Relaxed structures from a DFT study of Y in place of Al at the 180° domain wall on (21-30) in wurtzite AlN

They can include metastable forms and reference structures, such as a clean host or a free molecule. Learned potentials proposed many of the starting structures, and made any amorphous part.

The defect with the wall at one place (Al161N162Y), relaxed in r2SCAN+rVV10:
324
Lattice="14.9181 0 0 0 8.2116 0 -0.0002 2.931 27.5021" pbc="T T T"
N 2.642 0.239 0.384
N 7.61 0.24 0.381
N 12.582 0.243 0.391
Al 4.556 0.252 0.389
Al 9.524 0.252 0.388
Al 14.496 0.252 0.403
N 0.155 1.983 0.727
Al 2.069 1.968 0.725
N 5.125 1.984 0.72
Al 7.04 1.971 0.723
N 10.094 1.983 0.721
Al 12.009 1.972 0.727
N 2.637 5.527 1.403
Al 4.556 5.529 1.411
N 7.607 5.527 1.402
Al 9.527 5.529 1.41
N 12.579 5.529 1.407
Al 14.499 5.531 1.417
N 0.167 7.277 1.725
Al 2.053 7.271 1.709
N 5.139 7.278 1.717
Al 7.024 7.272 1.708
N 10.108 7.278 1.717
Al 11.994 7.273 1.712
N 2.65 2.589 2.395
Al 4.54 2.588 2.389
N 7.621 2.59 2.394
Al 9.511 2.588 2.389
N 12.594 2.591 2.396
Al 14.485 2.589 2.392
N 0.164 4.34 2.735
Al 2.055 4.345 2.725
N 5.136 4.34 2.732
Al 7.027 4.346 2.725
N 10.107 4.341 2.732
Al 11.998 4.346 2.727
N 2.646 7.867 3.405
Al 4.541 7.868 3.41
N 7.617 7.867 3.404
Al 9.512 7.869 3.41
N 12.589 7.867 3.407
Al 14.486 7.869 3.413
N 0.159 1.414 3.746
Al 2.056 1.412 3.746
N 5.132 1.414 3.745
Al 7.029 1.412 3.746
N 10.103 1.414 3.745
Al 12.001 1.413 3.747
N 2.646 4.93 4.42
Al 4.542 4.93 4.423
N 7.618 4.93 4.42
Al 9.513 4.93 4.423
N 12.59 4.931 4.421
Al 14.487 4.93 4.424
N 0.16 6.689 4.755
Al 2.058 6.69 4.755
N 5.132 6.689 4.756
Al 7.03 6.69 4.755
N 10.103 6.689 4.756
Al 12.001 6.691 4.755
N 2.646 2 5.437
Al 4.544 1.998 5.438
N 7.618 1.999 5.438
Al 9.516 1.999 5.438
N 12.59 2 5.438
Al 14.489 1.999 5.438
N 0.159 3.758 5.771
Al 2.056 3.759 5.769
N 5.132 3.758 5.773
Al 7.028 3.759 5.77
N 10.104 3.758 5.773
Al 12 3.759 5.77
N 2.646 7.275 6.447
Al 4.543 7.277 6.447
N 7.617 7.275 6.448
Al 9.514 7.277 6.447
N 12.59 7.276 6.447
Al 14.487 7.277 6.444
N 0.158 0.822 6.786
Al 2.055 0.82 6.783
N 5.131 0.822 6.789
Al 7.027 0.821 6.784
N 10.103 0.822 6.789
Al 11.999 0.821 6.784
N 2.651 4.348 7.46
Al 4.542 4.343 7.468
N 7.621 4.348 7.462
Al 9.512 4.343 7.468
N 12.595 4.349 7.461
Al 14.486 4.343 7.465
N 0.164 6.099 7.79
Al 2.054 6.101 7.801
N 5.136 6.099 7.798
Al 7.025 6.101 7.804
N 10.106 6.099 7.798
Al 11.995 6.102 7.801
N 2.654 1.409 8.476
Al 4.539 1.416 8.486
N 7.623 1.41 8.478
Al 9.509 1.416 8.486
N 12.597 1.412 8.476
Al 14.483 1.417 8.482
N 0.153 3.16 8.782
Al 2.071 3.158 8.779
N 5.121 3.162 8.792
Al 7.041 3.159 8.784
N 10.092 3.161 8.79
Al 12.012 3.16 8.781
N 2.641 6.705 9.469
Al 4.556 6.719 9.468
N 7.608 6.706 9.473
Al 9.523 6.718 9.469
N 12.581 6.71 9.465
Al 14.495 6.722 9.454
N 0.155 8.447 9.804
Al 2.069 8.435 9.803
N 5.125 8.449 9.814
Al 7.039 8.437 9.808
N 10.095 8.448 9.812
Al 12.009 8.439 9.804
Al 0.253 3.769 10.554
N 2.168 3.758 10.558
Al 5.226 3.769 10.568
N 7.139 3.758 10.563
Al 10.196 3.771 10.566
N 12.109 3.76 10.558
Al 2.744 5.487 10.897
N 4.657 5.502 10.899
Al 7.709 5.489 10.903
N 9.622 5.501 10.898
Al 12.684 5.491 10.892
N 14.6 5.501 10.87
Al 0.25 9.047 11.581
N 2.171 9.044 11.581
Al 5.224 9.049 11.592
N 7.143 9.046 11.585
Al 10.194 9.048 11.591
N 12.114 9.047 11.58
Al 2.753 2.579 11.886
N 4.64 2.586 11.899
Al 7.726 2.58 11.89
N 9.612 2.586 11.896
Al 12.698 2.58 11.882
N 14.584 2.583 11.878
Al 0.272 6.109 12.525
N 2.163 6.108 12.566
Al 5.24 6.107 12.567
N 7.128 6.109 12.574
Al 10.209 6.107 12.565
N 12.096 6.111 12.558
N 14.588 7.849 12.893
Al 2.754 7.863 12.904
N 4.644 7.86 12.915
Al 7.722 7.865 12.909
N 9.612 7.86 12.913
Al 12.695 7.862 12.898
Al 0.26 3.173 13.569
N 2.161 3.173 13.585
Al 5.238 3.175 13.593
N 7.132 3.173 13.588
Al 10.21 3.176 13.59
N 12.107 3.175 13.582
Al 2.754 4.932 13.922
N 4.651 4.936 13.927
Al 7.722 4.93 13.925
N 9.614 4.932 13.92
Al 12.692 4.937 13.909
N 14.59 4.942 13.854
Al 0.267 8.428 14.584
N 2.165 8.442 14.605
Al 5.236 8.447 14.609
N 7.13 8.449 14.606
Al 10.209 8.45 14.604
N 12.103 8.444 14.594
Al 2.752 1.995 14.936
N 4.651 1.996 14.944
Al 7.721 1.997 14.938
N 9.615 1.997 14.936
Al 12.69 1.99 14.928
N 14.59 1.958 14.889
Al 0.259 5.523 15.534
N 2.163 5.517 15.619
Al 5.257 5.522 15.615
N 7.151 5.52 15.621
Al 10.19 5.527 15.611
N 12.075 5.537 15.591
Al 2.752 7.278 15.967
N 4.654 7.277 15.969
Al 7.723 7.283 15.96
N 9.612 7.285 15.959
Al 12.685 7.281 15.957
N 14.594 7.277 15.966
Al 0.26 2.568 16.558
N 2.165 2.591 16.632
Al 5.257 2.58 16.635
N 7.151 2.583 16.639
Al 10.19 2.576 16.635
N 12.074 2.564 16.622
N 14.496 4.273 16.7
Al 12.646 4.326 16.901
Al 2.814 4.34 16.954
N 4.697 4.34 16.957
Al 7.728 4.348 16.986
N 9.637 4.35 16.985
N 12.083 7.882 17.64
Al 0.257 7.945 17.652
N 2.163 7.87 17.663
Al 5.255 7.872 17.658
N 7.149 7.863 17.659
Al 10.195 7.87 17.651
Al 2.754 9.635 18
N 4.657 9.632 18
Al 7.726 9.623 18
N 9.611 9.625 18
Al 12.683 9.639 17.993
N 14.591 9.703 17.988
Y 0.184 4.922 18.667
N 2.387 4.93 18.676
Al 5.222 4.931 18.678
N 7.135 4.929 18.678
Al 10.247 4.93 18.678
N 12.197 4.928 18.675
Al 2.81 6.716 19.023
N 4.694 6.716 19.023
Al 7.729 6.685 19.017
N 9.639 6.685 19.018
Al 12.651 6.763 19.034
N 14.508 6.961 19.071
Al 0.251 10.155 19.749
N 2.161 10.208 19.702
Al 5.257 10.201 19.7
N 7.15 10.206 19.697
Al 10.194 10.197 19.698
N 12.082 10.178 19.699
Al 7.73 3.761 20.031
N 9.639 3.762 20.032
Al 2.81 3.742 20.056
N 4.694 3.742 20.055
Al 12.649 3.71 20.098
N 14.501 3.59 20.254
N 2.167 7.272 20.715
Al 5.257 7.279 20.722
N 7.151 7.275 20.717
Al 10.192 7.277 20.729
N 12.077 7.277 20.744
Al 0.262 7.312 20.763
Al 2.756 9.035 21.063
N 4.655 9.035 21.058
Al 7.725 9.037 21.06
N 9.614 9.038 21.064
Al 12.691 9.031 21.075
N 14.587 9.028 21.128
N 2.164 4.335 21.736
Al 5.257 4.34 21.742
N 7.151 4.341 21.734
Al 10.191 4.344 21.747
Al 0.259 4.305 21.814
N 12.076 4.343 21.767
Al 2.755 6.097 22.072
N 4.656 6.099 22.069
Al 7.724 6.103 22.078
N 9.613 6.103 22.082
Al 12.686 6.097 22.081
N 14.592 6.085 22.079
Al 0.262 9.629 22.795
N 2.166 9.622 22.759
Al 5.236 9.621 22.756
N 7.132 9.62 22.754
Al 10.206 9.622 22.759
N 12.103 9.624 22.766
Al 2.758 3.169 23.096
N 4.653 3.172 23.093
Al 7.724 3.167 23.091
N 9.614 3.167 23.098
Al 12.693 3.17 23.111
N 14.589 3.162 23.169
Al 0.262 6.683 23.777
N 2.162 6.682 23.765
Al 5.236 6.688 23.766
N 7.132 6.686 23.768
Al 10.21 6.689 23.771
N 12.108 6.686 23.776
Al 2.752 8.441 24.106
N 4.648 8.445 24.108
Al 7.724 8.443 24.104
N 9.62 8.445 24.111
Al 12.697 8.444 24.112
N 14.594 8.438 24.13
Al 0.271 3.755 24.832
N 2.162 3.759 24.79
Al 5.239 3.755 24.791
N 7.129 3.76 24.782
Al 10.208 3.754 24.793
N 12.097 3.76 24.799
Al 2.755 5.513 25.128
N 4.644 5.512 25.12
Al 7.725 5.513 25.125
N 9.614 5.511 25.122
Al 12.698 5.513 25.134
N 14.59 5.512 25.135
Al 0.269 9.037 25.822
N 2.156 9.032 25.801
Al 5.241 9.039 25.806
N 7.126 9.033 25.797
Al 10.213 9.04 25.809
N 12.099 9.035 25.805
Al 2.742 10.78 26.109
N 4.66 10.784 26.114
Al 7.708 10.782 26.105
N 9.627 10.784 26.114
Al 12.684 10.783 26.116
N 14.605 10.779 26.14
Al 0.254 6.133 26.802
N 2.169 6.117 26.797
Al 5.226 6.13 26.791
N 7.14 6.117 26.794
Al 10.197 6.131 26.793
N 12.111 6.12 26.8
Al 2.741 7.848 27.13
Al 7.711 7.849 27.127
Al 12.684 7.849 27.134
N 4.655 7.86 27.134
N 9.624 7.86 27.134
N 14.599 7.859 27.145

The defect with the wall at one place (Al161N162Y), relaxed in r2SCAN+rVV10:
324
Lattice="14.9181 0 0 0 8.2116 0 -0.0002 2.931 27.5021" pbc="T T T"
N 2.646 0.242 0.364
N 7.617 0.239 0.369
N 12.587 0.238 0.364
Al 4.56 0.252 0.372
Al 9.53 0.251 0.374
Al 14.503 0.25 0.36
N 0.156 1.982 0.675
Al 2.071 1.972 0.697
N 5.133 1.983 0.704
Al 7.046 1.97 0.709
N 10.098 1.983 0.705
Al 12.011 1.968 0.703
N 2.642 5.528 1.385
Al 4.561 5.529 1.397
N 7.613 5.527 1.391
Al 9.532 5.53 1.398
N 12.585 5.525 1.387
Al 14.506 5.529 1.387
N 0.171 7.276 1.684
Al 2.057 7.273 1.688
N 5.144 7.279 1.702
Al 7.029 7.272 1.695
N 10.116 7.279 1.705
Al 12.002 7.271 1.692
Al 14.483 2.59 2.331
N 2.66 2.592 2.364
Al 4.547 2.588 2.37
N 7.628 2.59 2.38
Al 9.516 2.588 2.373
N 12.593 2.589 2.371
N 0.167 4.33 2.7
Al 2.061 4.343 2.704
N 5.144 4.341 2.719
Al 7.034 4.346 2.715
N 10.112 4.341 2.721
Al 12.001 4.344 2.71
N 2.649 7.868 3.388
Al 4.546 7.869 3.396
N 7.624 7.866 3.393
Al 9.518 7.868 3.398
N 12.595 7.865 3.391
Al 14.496 7.865 3.375
N 0.165 1.423 3.661
Al 2.063 1.418 3.714
N 5.141 1.413 3.726
Al 7.033 1.411 3.731
N 10.104 1.417 3.733
Al 12.002 1.413 3.728
N 2.652 4.926 4.4
Al 4.547 4.931 4.41
N 7.625 4.93 4.412
Al 9.52 4.929 4.415
N 12.59 4.924 4.41
Al 14.489 4.909 4.39
N 0.165 6.651 4.695
Al 2.065 6.683 4.734
N 5.141 6.69 4.742
Al 7.035 6.69 4.744
N 10.105 6.689 4.75
Al 12.003 6.688 4.742
Al 14.497 2.004 5.34
N 2.68 2.018 5.396
Al 4.565 2.009 5.417
N 7.605 2.001 5.427
Al 9.498 2.003 5.421
N 12.592 1.998 5.425
N 0.162 3.759 5.772
Al 2.071 3.762 5.763
N 5.143 3.766 5.765
Al 7.032 3.764 5.766
N 10.102 3.758 5.775
Al 12.004 3.759 5.772
N 2.681 7.257 6.427
Al 4.566 7.269 6.441
N 7.605 7.275 6.445
Al 9.499 7.273 6.441
N 12.59 7.284 6.438
Al 14.495 7.261 6.364
N 0.259 0.754 6.506
Al 2.11 0.807 6.706
N 5.118 0.831 6.791
Al 7.027 0.829 6.792
N 10.059 0.821 6.763
Al 11.942 0.822 6.76
N 2.673 4.363 7.446
N 7.607 4.345 7.465
Al 4.56 4.351 7.457
Al 9.5 4.354 7.464
N 12.593 4.352 7.469
Al 14.499 4.426 7.458
Al 2.072 6.12 7.799
N 5.144 6.106 7.806
Al 7.03 6.104 7.805
N 10.099 6.113 7.805
Al 12.002 6.116 7.805
N 0.165 6.184 7.793
N 2.558 1.409 8.481
Al 4.509 1.411 8.483
N 7.62 1.411 8.484
Al 9.533 1.412 8.484
N 12.369 1.411 8.482
Y 14.572 1.403 8.473
Al 2.104 3.244 8.84
N 5.117 3.167 8.824
Al 7.027 3.166 8.823
N 10.061 3.197 8.829
Al 11.946 3.197 8.828
N 0.248 3.442 8.877
N 2.674 6.659 9.505
Al 4.562 6.678 9.503
N 7.605 6.687 9.503
Al 9.499 6.682 9.506
N 12.595 6.689 9.508
Al 14.504 6.636 9.555
N 5.116 8.455 9.838
Al 7.026 8.454 9.837
Al 2.106 8.403 9.903
N 10.061 8.435 9.861
Al 11.946 8.435 9.861
N 0.255 8.283 10.059
N 2.679 3.759 10.55
Al 4.564 3.758 10.534
N 7.605 3.756 10.523
Al 9.499 3.76 10.528
N 12.589 3.753 10.521
Al 14.494 3.793 10.569
N 0.169 5.509 10.934
Al 2.065 5.512 10.881
N 5.142 5.52 10.87
Al 7.031 5.518 10.866
N 10.101 5.516 10.864
Al 11.999 5.516 10.868
N 7.604 9.034 11.54
Al 9.498 9.033 11.547
N 12.591 9.028 11.541
N 2.679 9.036 11.572
Al 4.565 9.036 11.553
Al 14.496 8.998 11.62
N 0.163 2.566 11.884
Al 2.07 2.578 11.886
N 5.143 2.585 11.887
Al 7.032 2.584 11.884
N 10.1 2.58 11.875
Al 12.001 2.578 11.877
N 2.653 6.106 12.572
Al 4.55 6.103 12.565
N 7.623 6.101 12.559
Al 9.52 6.103 12.562
N 12.59 6.104 12.565
Al 14.494 6.11 12.6
Al 2.062 7.862 12.917
N 5.142 7.86 12.903
Al 7.032 7.86 12.897
N 10.102 7.865 12.899
Al 11.998 7.862 12.902
N 0.167 7.854 12.975
N 2.647 3.167 13.582
Al 4.546 3.17 13.576
N 7.624 3.167 13.574
Al 9.52 3.169 13.572
N 12.593 3.163 13.571
Al 14.494 3.165 13.582
N 0.161 4.919 13.935
Al 2.058 4.925 13.918
N 5.136 4.926 13.917
Al 7.031 4.925 13.909
N 10.108 4.926 13.913
Al 12.004 4.922 13.912
Al 4.548 8.447 14.599
Al 9.517 8.448 14.597
Al 14.485 8.447 14.638
N 2.659 8.453 14.605
N 7.627 8.453 14.588
N 12.593 8.452 14.596
N 0.166 1.993 14.941
Al 2.057 1.994 14.94
N 5.141 1.992 14.928
Al 7.03 1.994 14.931
N 10.111 1.993 14.926
Al 12 1.994 14.934
N 2.656 5.516 15.611
Al 4.543 5.521 15.614
N 7.629 5.514 15.602
Al 9.514 5.52 15.612
N 12.599 5.513 15.606
Al 14.486 5.518 15.628
N 0.15 7.26 15.945
Al 2.072 7.264 15.922
N 5.129 7.265 15.92
Al 7.047 7.263 15.91
N 10.095 7.265 15.92
Al 12.013 7.261 15.915
N 2.644 2.601 16.606
Al 4.559 2.612 16.599
N 7.615 2.598 16.599
Al 9.529 2.611 16.597
N 12.586 2.598 16.603
Al 14.502 2.614 16.608
Al 2.071 4.33 16.939
N 5.131 4.341 16.94
Al 7.044 4.33 16.933
N 10.101 4.341 16.939
Al 12.014 4.329 16.936
N 0.157 4.34 16.951
Al 0.26 7.876 17.711
N 2.173 7.867 17.699
Al 5.231 7.875 17.695
N 7.146 7.864 17.689
Al 10.2 7.875 17.696
N 12.114 7.862 17.692
Al 2.747 9.596 18.035
N 4.661 9.607 18.029
Al 7.716 9.594 18.031
N 9.631 9.607 18.028
Al 12.687 9.592 18.033
N 14.601 9.606 18.035
Al 0.257 4.943 18.725
N 2.176 4.941 18.715
Al 5.229 4.941 18.718
N 7.149 4.939 18.709
Al 10.199 4.942 18.718
N 12.119 4.939 18.711
Al 2.761 6.685 19.02
N 4.647 6.69 19.025
Al 7.731 6.684 19.015
N 9.617 6.69 19.025
Al 12.703 6.684 19.017
N 14.589 6.689 19.032
Al 0.271 10.213 19.7
N 2.162 10.215 19.704
Al 5.245 10.212 19.697
N 7.135 10.213 19.702
Al 10.216 10.211 19.697
N 12.105 10.213 19.703
Al 2.757 3.758 20.035
N 4.648 3.753 20.04
Al 7.729 3.758 20.033
N 9.619 3.753 20.04
Al 12.701 3.757 20.033
N 14.592 3.752 20.042
Al 0.27 7.281 20.721
N 2.167 7.28 20.715
Al 5.243 7.281 20.718
N 7.139 7.279 20.712
Al 10.214 7.28 20.718
N 12.11 7.279 20.713
Al 2.755 9.036 21.055
N 4.652 9.038 21.053
Al 7.727 9.036 21.054
N 9.624 9.038 21.053
Al 12.699 9.035 21.054
N 14.597 9.038 21.054
Al 0.269 4.342 21.732
N 2.165 4.343 21.729
Al 5.242 4.342 21.731
N 7.138 4.343 21.728
Al 10.214 4.342 21.731
N 12.109 4.343 21.728
Al 2.754 6.103 22.063
N 4.652 6.101 22.064
Al 7.726 6.102 22.063
N 9.624 6.101 22.064
Al 12.698 6.102 22.063
N 14.596 6.101 22.063
Al 0.267 9.623 22.746
N 2.166 9.624 22.746
Al 5.24 9.623 22.746
N 7.138 9.623 22.745
Al 10.212 9.622 22.746
N 12.11 9.623 22.745
Al 2.756 3.172 23.078
N 4.652 3.171 23.081
Al 7.728 3.171 23.078
N 9.623 3.17 23.081
Al 12.7 3.171 23.077
N 14.596 3.17 23.079
Al 0.268 6.689 23.752
N 2.166 6.688 23.755
Al 5.242 6.689 23.755
N 7.138 6.687 23.756
Al 10.213 6.689 23.755
N 12.109 6.687 23.755
Al 2.757 8.445 24.091
N 4.653 8.446 24.097
Al 7.728 8.444 24.092
N 9.624 8.446 24.097
Al 12.701 8.444 24.091
N 14.597 8.445 24.094
Al 0.27 3.756 24.773
N 2.161 3.761 24.769
Al 5.244 3.755 24.776
N 7.134 3.76 24.77
Al 10.214 3.755 24.776
N 12.104 3.76 24.768
Al 2.76 5.514 25.108
N 4.65 5.511 25.106
Al 7.73 5.513 25.112
N 9.619 5.511 25.106
Al 12.702 5.513 25.109
N 14.591 5.511 25.098
Al 0.272 9.04 25.79
N 2.159 9.036 25.784
Al 5.247 9.04 25.794
N 7.132 9.034 25.786
Al 10.216 9.04 25.794
N 12.102 9.033 25.783
Al 2.744 10.784 26.089
N 4.663 10.785 26.098
Al 7.715 10.783 26.092
N 9.634 10.785 26.099
Al 12.684 10.781 26.087
N 14.603 10.783 26.09
Al 0.26 6.134 26.762
N 2.175 6.122 26.773
Al 5.232 6.13 26.777
N 7.147 6.118 26.78
Al 10.2 6.131 26.776
N 12.114 6.117 26.777
Al 7.716 7.85 27.116
Al 12.686 7.847 27.111
Al 2.747 7.851 27.112
N 4.661 7.861 27.12
N 9.63 7.861 27.122
N 14.6 7.859 27.112

The defect with the wall at one place (Al161N162Y), relaxed in r2SCAN+rVV10:
324
Lattice="14.9181 0 0 0 8.2116 0 -0.0002 2.931 27.5021" pbc="T T T"
N 2.642 0.241 0.374
N 7.613 0.241 0.373
N 12.586 0.241 0.375
Al 4.556 0.252 0.379
Al 9.527 0.252 0.379
Al 14.5 0.253 0.38
N 0.154 1.982 0.712
Al 2.069 1.97 0.716
N 5.127 1.983 0.713
Al 7.041 1.97 0.715
N 10.098 1.983 0.713
Al 12.013 1.97 0.717
N 2.639 5.528 1.393
Al 4.558 5.53 1.402
N 7.609 5.527 1.393
Al 9.529 5.53 1.401
N 12.582 5.528 1.394
Al 14.502 5.531 1.4
N 0.168 7.278 1.706
Al 2.054 7.272 1.699
N 5.141 7.278 1.708
Al 7.026 7.272 1.699
N 10.112 7.278 1.707
Al 11.998 7.273 1.699
N 2.652 2.59 2.385
Al 4.542 2.588 2.381
N 7.624 2.59 2.385
Al 9.513 2.587 2.38
N 12.596 2.59 2.386
Al 14.487 2.588 2.379
N 0.166 4.341 2.716
Al 2.057 4.346 2.714
N 5.139 4.34 2.722
Al 7.029 4.346 2.715
N 10.11 4.34 2.722
Al 12.001 4.346 2.715
N 2.647 7.866 3.395
Al 4.543 7.868 3.401
N 7.62 7.866 3.395
Al 9.516 7.868 3.4
N 12.592 7.867 3.396
Al 14.489 7.868 3.398
N 0.161 1.413 3.731
Al 2.058 1.411 3.736
N 5.134 1.413 3.736
Al 7.031 1.411 3.736
N 10.107 1.414 3.736
Al 12.004 1.412 3.738
N 2.65 4.931 4.408
Al 4.545 4.93 4.414
N 7.621 4.931 4.41
Al 9.516 4.93 4.413
N 12.592 4.931 4.409
Al 14.489 4.931 4.403
N 0.161 6.689 4.743
Al 2.06 6.689 4.746
N 5.134 6.689 4.748
Al 7.033 6.69 4.746
N 10.107 6.689 4.747
Al 12.005 6.691 4.747
N 2.648 1.998 5.427
Al 4.546 1.997 5.429
N 7.622 1.998 5.428
Al 9.52 1.997 5.428
N 12.593 1.999 5.43
Al 14.493 1.997 5.423
N 0.164 3.757 5.741
Al 2.06 3.759 5.755
N 5.137 3.757 5.761
Al 7.031 3.758 5.758
N 10.105 3.758 5.762
Al 12.001 3.759 5.757
N 2.647 7.273 6.44
Al 4.544 7.276 6.44
N 7.622 7.274 6.439
Al 9.518 7.277 6.438
N 12.593 7.275 6.442
Al 14.492 7.276 6.436
N 0.16 0.82 6.772
Al 2.057 0.82 6.774
N 5.135 0.821 6.78
Al 7.029 0.819 6.773
N 10.107 0.822 6.78
Al 12.005 0.822 6.78
N 2.665 4.349 7.444
N 7.622 4.349 7.449
N 12.593 4.347 7.449
Al 14.487 4.34 7.426
Al 4.552 4.343 7.457
Al 9.51 4.344 7.454
N 0.167 6.086 7.78
Al 2.06 6.096 7.795
N 5.141 6.1 7.792
Al 7.027 6.101 7.793
N 10.107 6.098 7.792
Al 11.997 6.1 7.796
N 2.67 1.406 8.465
Al 4.554 1.415 8.48
N 7.621 1.408 8.467
Al 9.504 1.414 8.473
N 12.596 1.415 8.482
Al 14.488 1.416 8.473
N 0.18 3.163 8.716
Al 2.091 3.156 8.76
N 5.132 3.165 8.786
Al 7.053 3.16 8.774
N 10.075 3.16 8.779
Al 11.995 3.166 8.772
Al 14.494 6.7 9.446
N 2.655 6.692 9.466
Al 4.566 6.711 9.468
N 7.603 6.702 9.465
Al 9.516 6.716 9.461
N 12.581 6.707 9.464
N 0.184 8.408 9.753
Al 2.091 8.425 9.787
N 5.134 8.445 9.812
Al 7.049 8.436 9.801
N 10.077 8.447 9.803
Al 11.992 8.433 9.802
Al 0.241 3.78 10.471
N 12.062 3.789 10.541
N 2.165 3.757 10.552
Al 5.252 3.775 10.56
N 7.162 3.758 10.556
Al 10.165 3.781 10.556
Al 2.745 5.487 10.906
N 4.666 5.5 10.91
Al 7.708 5.496 10.904
N 9.613 5.513 10.901
Al 12.667 5.5 10.906
N 14.592 5.503 10.909
Al 0.24 9.028 11.504
N 14.476 2.508 11.596
Al 5.248 9.043 11.59
N 7.165 9.041 11.582
Al 10.162 9.039 11.59
N 12.064 9.029 11.582
N 2.17 9.051 11.571
Al 12.641 2.563 11.809
Al 2.814 2.575 11.86
N 4.689 2.581 11.877
Al 7.729 2.584 11.902
N 9.623 2.593 11.91
N 2.156 6.115 12.58
Al 5.255 6.115 12.576
N 7.141 6.108 12.582
Al 10.194 6.113 12.571
N 12.075 6.13 12.566
Al 0.257 6.188 12.567
Al 2.752 7.879 12.912
N 4.65 7.87 12.922
Al 7.723 7.864 12.919
N 9.601 7.86 12.928
Al 12.679 7.883 12.916
N 14.581 7.941 12.909
Y 0.179 3.165 13.57
N 2.382 3.172 13.59
Al 5.218 3.176 13.602
N 7.13 3.172 13.597
Al 10.247 3.175 13.601
N 12.196 3.172 13.594
Al 7.726 4.925 13.94
N 9.635 4.928 13.939
Al 2.805 4.956 13.942
N 4.69 4.96 13.944
Al 12.65 5.005 13.957
N 14.507 5.201 13.99
N 2.158 8.447 14.62
Al 5.254 8.442 14.624
N 7.146 8.446 14.619
Al 10.192 8.438 14.623
N 12.079 8.42 14.624
Al 0.25 8.398 14.669
Al 2.804 1.984 14.972
N 4.689 1.983 14.974
Al 7.725 2.003 14.95
N 9.636 2.004 14.952
Al 12.648 1.954 15.016
N 14.503 1.838 15.166
N 2.164 5.514 15.634
Al 5.253 5.521 15.643
N 7.147 5.517 15.638
Al 10.189 5.519 15.649
N 12.075 5.52 15.665
Al 0.26 5.553 15.681
Al 2.753 7.277 15.981
N 4.651 7.276 15.979
Al 7.721 7.279 15.981
N 9.61 7.279 15.986
Al 12.688 7.273 15.997
N 14.585 7.27 16.046
Al 0.258 2.549 16.731
N 2.163 2.577 16.655
Al 5.254 2.582 16.662
N 7.148 2.583 16.655
Al 10.189 2.586 16.668
N 12.075 2.585 16.687
Al 2.752 4.339 16.991
N 4.653 4.341 16.99
Al 7.721 4.345 16.998
N 9.61 4.345 17.003
Al 12.684 4.339 17.001
N 14.59 4.328 16.999
Al 0.262 7.871 17.711
N 2.163 7.864 17.677
Al 5.235 7.863 17.675
N 7.13 7.862 17.673
Al 10.205 7.863 17.678
N 12.1 7.866 17.686
Al 2.755 9.622 18.019
N 4.651 9.624 18.014
Al 7.72 9.62 18.014
N 9.612 9.619 18.018
Al 12.691 9.622 18.034
N 14.587 9.615 18.086
Al 0.261 4.926 18.697
N 2.161 4.927 18.685
Al 5.234 4.93 18.687
N 7.13 4.931 18.689
Al 10.208 4.93 18.692
N 12.106 4.93 18.696
Al 2.748 6.688 19.029
N 4.645 6.689 19.026
Al 7.72 6.689 19.027
N 9.617 6.689 19.03
Al 12.694 6.689 19.036
N 14.592 6.682 19.047
Al 0.267 10.209 19.746
N 2.165 10.209 19.713
Al 5.235 10.209 19.708
N 7.132 10.209 19.706
Al 10.205 10.209 19.71
N 12.1 10.21 19.721
Al 2.75 3.758 20.044
N 4.647 3.757 20.041
Al 7.721 3.757 20.041
N 9.617 3.757 20.044
Al 12.694 3.757 20.05
N 14.592 3.758 20.055
Al 0.263 7.274 20.734
N 2.161 7.276 20.723
Al 5.235 7.275 20.719
N 7.132 7.276 20.719
Al 10.207 7.276 20.722
N 12.105 7.277 20.727
Al 2.752 9.034 21.064
N 4.648 9.034 21.06
Al 7.721 9.035 21.059
N 9.617 9.034 21.062
Al 12.694 9.035 21.069
N 14.592 9.03 21.084
Al 0.263 4.346 21.744
N 2.161 4.345 21.735
Al 5.236 4.343 21.734
N 7.132 4.344 21.733
Al 10.207 4.343 21.736
N 12.105 4.345 21.74
Al 2.75 6.102 22.075
N 4.647 6.102 22.072
Al 7.722 6.102 22.072
N 9.619 6.102 22.073
Al 12.694 6.102 22.078
N 14.591 6.101 22.083
Al 0.263 9.621 22.768
N 2.162 9.623 22.756
Al 5.235 9.622 22.753
N 7.133 9.623 22.752
Al 10.206 9.622 22.754
N 12.104 9.623 22.759
Al 2.752 3.171 23.085
N 4.648 3.171 23.086
Al 7.723 3.171 23.083
N 9.619 3.171 23.087
Al 12.696 3.171 23.088
N 14.593 3.171 23.093
Al 0.264 6.689 23.77
N 2.162 6.687 23.767
Al 5.237 6.689 23.763
N 7.134 6.687 23.764
Al 10.208 6.689 23.764
N 12.105 6.688 23.769
Al 2.753 8.444 24.102
N 4.649 8.446 24.104
Al 7.724 8.444 24.099
N 9.62 8.446 24.105
Al 12.697 8.444 24.104
N 14.593 8.445 24.114
Al 0.266 3.756 24.787
N 2.157 3.761 24.777
Al 5.239 3.755 24.782
N 7.129 3.76 24.775
Al 10.21 3.755 24.783
N 12.101 3.761 24.779
Al 2.755 5.513 25.121
N 4.644 5.511 25.114
Al 7.726 5.513 25.119
N 9.616 5.511 25.115
Al 12.699 5.513 25.122
N 14.589 5.511 25.119
Al 0.269 9.041 25.806
N 2.155 9.035 25.794
Al 5.242 9.04 25.801
N 7.127 9.035 25.792
Al 10.213 9.04 25.801
N 12.099 9.035 25.796
Al 2.739 10.783 26.098
N 4.659 10.786 26.105
Al 7.71 10.783 26.097
N 9.63 10.785 26.105
Al 12.683 10.783 26.099
N 14.603 10.785 26.108
Al 0.254 6.131 26.787
N 2.169 6.118 26.788
Al 5.227 6.13 26.785
N 7.141 6.118 26.787
Al 10.198 6.13 26.785
N 12.113 6.118 26.789
Al 2.742 7.849 27.121
Al 7.713 7.849 27.12
Al 12.684 7.849 27.122
N 4.655 7.86 27.126
N 9.626 7.86 27.126
N 14.599 7.86 27.127
